Relaxed structures from a DFT study of CH3N(CH)CH3 adsorbed on Cu(111)

They can include metastable forms and reference structures, such as a clean host or a free molecule. Learned potentials proposed many of the starting structures, and made any amorphous part.

A slab (C3Cu64H7N), relaxed in rev-vdW-DF2 with the first 32 atoms held:
75
Lattice="10.2041 0 0 -5.102 8.837 0 0 0 25" pbc="T T F"
Cu 1.276 0.736 6
Cu 3.826 0.736 6
Cu 6.378 0.736 6
Cu 8.929 0.736 6
Cu 0 2.946 6
Cu 2.551 2.946 6
Cu 5.102 2.946 6
Cu 7.653 2.946 6
Cu -1.276 5.155 6
Cu 1.275 5.155 6
Cu 3.826 5.155 6
Cu 6.378 5.155 6
Cu -2.551 7.364 6
Cu 0 7.364 6
Cu 2.551 7.364 6
Cu 5.102 7.364 6
Cu 0 0 8.083
Cu 2.551 0 8.083
Cu 5.102 0 8.083
Cu 7.653 0 8.083
Cu -1.276 2.209 8.083
Cu 1.275 2.209 8.083
Cu 3.826 2.209 8.083
Cu 6.378 2.209 8.083
Cu -2.551 4.418 8.083
Cu 0 4.418 8.083
Cu 2.551 4.418 8.083
Cu 5.102 4.418 8.083
Cu -3.827 6.628 8.083
Cu -1.276 6.628 8.083
Cu 1.276 6.628 8.083
Cu 3.826 6.628 8.083
Cu -0.029 1.496 10.148
Cu 2.522 1.496 10.148
Cu -2.574 5.913 10.141
Cu -0.029 5.9 10.143
Cu 2.516 5.899 10.143
Cu 5.063 5.912 10.137
Cu -1.303 8.121 10.148
Cu 1.243 8.11 10.133
Cu 3.791 8.122 10.146
Cu 5.072 1.507 10.161
Cu 7.619 1.505 10.154
Cu -1.331 3.693 10.178
Cu 1.244 3.697 10.154
Cu 3.826 3.686 10.191
Cu 6.344 3.696 10.155
Cu -3.858 8.125 10.152
Cu 6.344 0.683 12.144
Cu 6.339 5.239 12.147
Cu 1.234 0.77 12.221
Cu 3.776 0.757 12.202
Cu 8.898 0.76 12.205
Cu -0.05 2.97 12.225
Cu 2.519 2.971 12.226
Cu -1.312 5.185 12.207
Cu 1.235 5.17 12.22
Cu 3.782 5.191 12.208
Cu -2.587 7.405 12.213
Cu -0.044 7.37 12.21
Cu 2.518 7.37 12.21
Cu 5.057 7.405 12.213
Cu 7.586 2.976 12.315
Cu 5.086 2.983 12.369
C 6.259 2.555 13.947
H 6.314 1.474 14.186
H 5.792 5.093 14.425
N 6.431 3.213 15.105
H -2.751 5.062 15.102
C 6.43 4.662 15.214
H 6.78 1.436 16.171
H 6.032 4.956 16.196
C 6.845 2.519 16.322
H 7.887 2.785 16.569
H 6.2 2.814 17.163

A slab (C3Cu64H7N), relaxed in rev-vdW-DF2 with the first 32 atoms held:
75
Lattice="10.2041 0 0 -5.102 8.837 0 0 0 25" pbc="T T F"
Cu 1.276 0.736 6
Cu 3.826 0.736 6
Cu 6.378 0.736 6
Cu 8.929 0.736 6
Cu 0 2.946 6
Cu 2.551 2.946 6
Cu 5.102 2.946 6
Cu 7.653 2.946 6
Cu -1.276 5.155 6
Cu 1.275 5.155 6
Cu 3.826 5.155 6
Cu 6.378 5.155 6
Cu -2.551 7.364 6
Cu 0 7.364 6
Cu 2.551 7.364 6
Cu 5.102 7.364 6
Cu 0 0 8.083
Cu 2.551 0 8.083
Cu 5.102 0 8.083
Cu 7.653 0 8.083
Cu -1.276 2.209 8.083
Cu 1.275 2.209 8.083
Cu 3.826 2.209 8.083
Cu 6.378 2.209 8.083
Cu -2.551 4.418 8.083
Cu 0 4.418 8.083
Cu 2.551 4.418 8.083
Cu 5.102 4.418 8.083
Cu -3.827 6.628 8.083
Cu -1.276 6.628 8.083
Cu 1.276 6.628 8.083
Cu 3.826 6.628 8.083
Cu 2.515 1.48 10.138
Cu 1.24 3.7 10.15
Cu 3.802 3.706 10.138
Cu 6.353 3.702 10.145
Cu -2.593 5.913 10.135
Cu 5.062 5.918 10.144
Cu -3.871 8.121 10.144
Cu -1.308 8.111 10.145
Cu -0.034 1.524 10.193
Cu 5.073 1.488 10.153
Cu 7.625 1.489 10.151
Cu -1.29 3.693 10.162
Cu -0.02 5.9 10.154
Cu 2.498 5.899 10.176
Cu 1.248 8.121 10.15
Cu 3.79 8.121 10.15
Cu 2.566 2.935 12.146
Cu -1.376 5.222 12.148
Cu 1.243 0.748 12.207
Cu 3.8 0.741 12.208
Cu 6.345 0.751 12.22
Cu 8.893 0.76 12.223
Cu 5.081 2.963 12.209
Cu 7.609 2.957 12.2
Cu 3.79 5.173 12.205
Cu 6.32 5.18 12.209
Cu -2.606 7.399 12.211
Cu -0.034 7.39 12.204
Cu 2.509 7.375 12.226
Cu 5.053 7.387 12.222
Cu 1.223 5.15 12.303
Cu -0.012 2.974 12.365
C 0.2 4.208 13.939
H -0.711 4.789 14.185
H 2.169 2.536 14.419
H 2.987 4.008 15.039
N 0.873 4.044 15.089
C 2.132 3.324 15.188
H 2.211 2.857 16.18
H -0.479 5.244 16.16
C 0.496 4.765 16.302
H 1.248 5.542 16.526
H 0.446 4.072 17.155

A slab (C3Cu64H7N), relaxed in rev-vdW-DF2 with the first 32 atoms held:
75
Lattice="10.2041 0 0 -5.102 8.837 0 0 0 25" pbc="T T F"
Cu 1.276 0.736 6
Cu 3.826 0.736 6
Cu 6.378 0.736 6
Cu 8.929 0.736 6
Cu 0 2.946 6
Cu 2.551 2.946 6
Cu 5.102 2.946 6
Cu 7.653 2.946 6
Cu -1.276 5.155 6
Cu 1.275 5.155 6
Cu 3.826 5.155 6
Cu 6.378 5.155 6
Cu -2.551 7.364 6
Cu 0 7.364 6
Cu 2.551 7.364 6
Cu 5.102 7.364 6
Cu 0 0 8.083
Cu 2.551 0 8.083
Cu 5.102 0 8.083
Cu 7.653 0 8.083
Cu -1.276 2.209 8.083
Cu 1.275 2.209 8.083
Cu 3.826 2.209 8.083
Cu 6.378 2.209 8.083
Cu -2.551 4.418 8.083
Cu 0 4.418 8.083
Cu 2.551 4.418 8.083
Cu 5.102 4.418 8.083
Cu -3.827 6.628 8.083
Cu -1.276 6.628 8.083
Cu 1.276 6.628 8.083
Cu 3.826 6.628 8.083
Cu 2.518 1.496 10.145
Cu -2.591 5.908 10.137
Cu -0.032 5.904 10.148
Cu 2.522 5.91 10.142
Cu 5.067 5.907 10.145
Cu -3.863 8.116 10.136
Cu -1.31 8.118 10.146
Cu 3.794 8.119 10.143
Cu -0.039 1.518 10.177
Cu 5.069 1.492 10.152
Cu 7.619 1.494 10.15
Cu -1.291 3.688 10.178
Cu 1.225 3.692 10.171
Cu 3.791 3.701 10.15
Cu 6.347 3.699 10.15
Cu 1.243 8.121 10.152
Cu 1.25 0.73 12.164
Cu 8.871 0.739 12.193
Cu 3.789 0.757 12.214
Cu 6.329 0.756 12.22
Cu 2.525 2.968 12.211
Cu 5.06 2.967 12.219
Cu 7.6 2.961 12.218
Cu -1.344 5.207 12.174
Cu 1.259 5.203 12.182
Cu 3.792 5.178 12.216
Cu 6.33 5.177 12.212
Cu -2.594 7.386 12.211
Cu -0.042 7.391 12.213
Cu 2.511 7.388 12.219
Cu 5.059 7.381 12.205
Cu -0.04 2.953 12.384
C 0.212 3.45 14.224
H 0.256 0.871 14.468
H 0.094 4.515 14.479
H 1.867 1.137 15.206
C 0.787 1.336 15.312
N 0.54 2.774 15.308
H 0.428 0.903 16.257
H 0.622 4.504 16.499
C 0.805 3.429 16.592
H 1.855 3.261 16.881
H 0.155 3.005 17.371

A slab (C3Cu64H7N), relaxed in rev-vdW-DF2 with the first 32 atoms held:
75
Lattice="10.2041 0 0 -5.102 8.837 0 0 0 25" pbc="T T F"
Cu 1.276 0.736 6
Cu 3.826 0.736 6
Cu 6.378 0.736 6
Cu 8.929 0.736 6
Cu 0 2.946 6
Cu 2.551 2.946 6
Cu 5.102 2.946 6
Cu 7.653 2.946 6
Cu -1.276 5.155 6
Cu 1.275 5.155 6
Cu 3.826 5.155 6
Cu 6.378 5.155 6
Cu -2.551 7.364 6
Cu 0 7.364 6
Cu 2.551 7.364 6
Cu 5.102 7.364 6
Cu 0 0 8.083
Cu 2.551 0 8.083
Cu 5.102 0 8.083
Cu 7.653 0 8.083
Cu -1.276 2.209 8.083
Cu 1.275 2.209 8.083
Cu 3.826 2.209 8.083
Cu 6.378 2.209 8.083
Cu -2.551 4.418 8.083
Cu 0 4.418 8.083
Cu 2.551 4.418 8.083
Cu 5.102 4.418 8.083
Cu -3.827 6.628 8.083
Cu -1.276 6.628 8.083
Cu 1.276 6.628 8.083
Cu 3.826 6.628 8.083
Cu -0.035 1.487 10.145
Cu 2.512 1.494 10.136
Cu 5.075 1.491 10.142
Cu 7.624 1.489 10.144
Cu -1.307 3.696 10.141
Cu 1.24 3.703 10.144
Cu 3.793 3.704 10.149
Cu 6.346 3.701 10.15
Cu -2.584 5.916 10.144
Cu 2.52 5.918 10.147
Cu 5.07 5.913 10.15
Cu -0.034 5.925 10.165
Cu -3.851 8.119 10.154
Cu -1.294 8.108 10.168
Cu 1.213 8.107 10.196
Cu 3.79 8.12 10.152
Cu 1.237 0.762 12.209
Cu 3.781 0.801 12.157
Cu 6.35 0.783 12.2
Cu 8.895 0.76 12.218
Cu -0.037 2.965 12.207
Cu 2.51 2.975 12.213
Cu 5.065 2.982 12.211
Cu 7.612 2.963 12.218
Cu -1.346 5.139 12.162
Cu 1.264 5.164 12.185
Cu 3.795 5.182 12.217
Cu 6.329 5.178 12.217
Cu -2.597 7.38 12.226
Cu 2.521 7.39 12.221
Cu 5.067 7.392 12.22
Cu -0.036 7.411 12.388
C -0.686 6.892 14.132
H -0.736 5.811 14.354
H 4.666 0.6 14.509
H 2.97 0.542 15.088
N -1.064 7.563 15.209
C 3.997 0.181 15.274
H 4.321 0.514 16.27
H -1.551 5.811 16.265
C -1.638 6.897 16.381
H -2.703 7.166 16.471
H -1.114 7.219 17.292

A slab (C3Cu64H7N), relaxed in rev-vdW-DF2 with the first 32 atoms held:
75
Lattice="10.2041 0 0 -5.102 8.837 0 0 0 25" pbc="T T F"
Cu 1.276 0.736 6
Cu 3.826 0.736 6
Cu 6.378 0.736 6
Cu 8.929 0.736 6
Cu 0 2.946 6
Cu 2.551 2.946 6
Cu 5.102 2.946 6
Cu 7.653 2.946 6
Cu -1.276 5.155 6
Cu 1.275 5.155 6
Cu 3.826 5.155 6
Cu 6.378 5.155 6
Cu -2.551 7.364 6
Cu 0 7.364 6
Cu 2.551 7.364 6
Cu 5.102 7.364 6
Cu 0 0 8.083
Cu 2.551 0 8.083
Cu 5.102 0 8.083
Cu 7.653 0 8.083
Cu -1.276 2.209 8.083
Cu 1.275 2.209 8.083
Cu 3.826 2.209 8.083
Cu 6.378 2.209 8.083
Cu -2.551 4.418 8.083
Cu 0 4.418 8.083
Cu 2.551 4.418 8.083
Cu 5.102 4.418 8.083
Cu -3.827 6.628 8.083
Cu -1.276 6.628 8.083
Cu 1.276 6.628 8.083
Cu 3.826 6.628 8.083
Cu 5.071 1.496 10.135
Cu 7.621 1.498 10.139
Cu 3.794 3.7 10.143
Cu 6.347 3.703 10.145
Cu 5.071 5.904 10.14
Cu -1.313 8.117 10.145
Cu 1.242 8.121 10.146
Cu 3.798 8.123 10.148
Cu -0.011 1.482 10.182
Cu 2.493 1.484 10.177
Cu -1.305 3.699 10.151
Cu 1.24 3.7 10.151
Cu -2.586 5.913 10.151
Cu -0.033 5.91 10.152
Cu 2.517 5.908 10.152
Cu -3.86 8.137 10.166
Cu 3.821 0.764 12.162
Cu 6.339 0.762 12.21
Cu 8.854 0.769 12.181
Cu -0.039 2.981 12.219
Cu 2.518 2.991 12.196
Cu 5.066 2.974 12.205
Cu 7.611 2.975 12.212
Cu -1.316 5.181 12.219
Cu 1.233 5.186 12.221
Cu 3.784 5.175 12.219
Cu 6.339 5.171 12.216
Cu 5.048 7.348 12.172
Cu -2.587 7.375 12.213
Cu -0.038 7.386 12.213
Cu 2.504 7.386 12.213
Cu 1.251 0.766 12.387
C 1.025 0.118 14.187
H 5.178 8.446 14.424
H 3.202 1.482 14.505
H -1.213 8.782 15.12
N 1.791 0.128 15.263
C 3.123 0.721 15.294
H 3.295 1.187 16.275
H 5.523 7.831 16.385
C -3.671 8.241 16.485
H -2.959 7.415 16.646
H 1.476 0.081 17.351
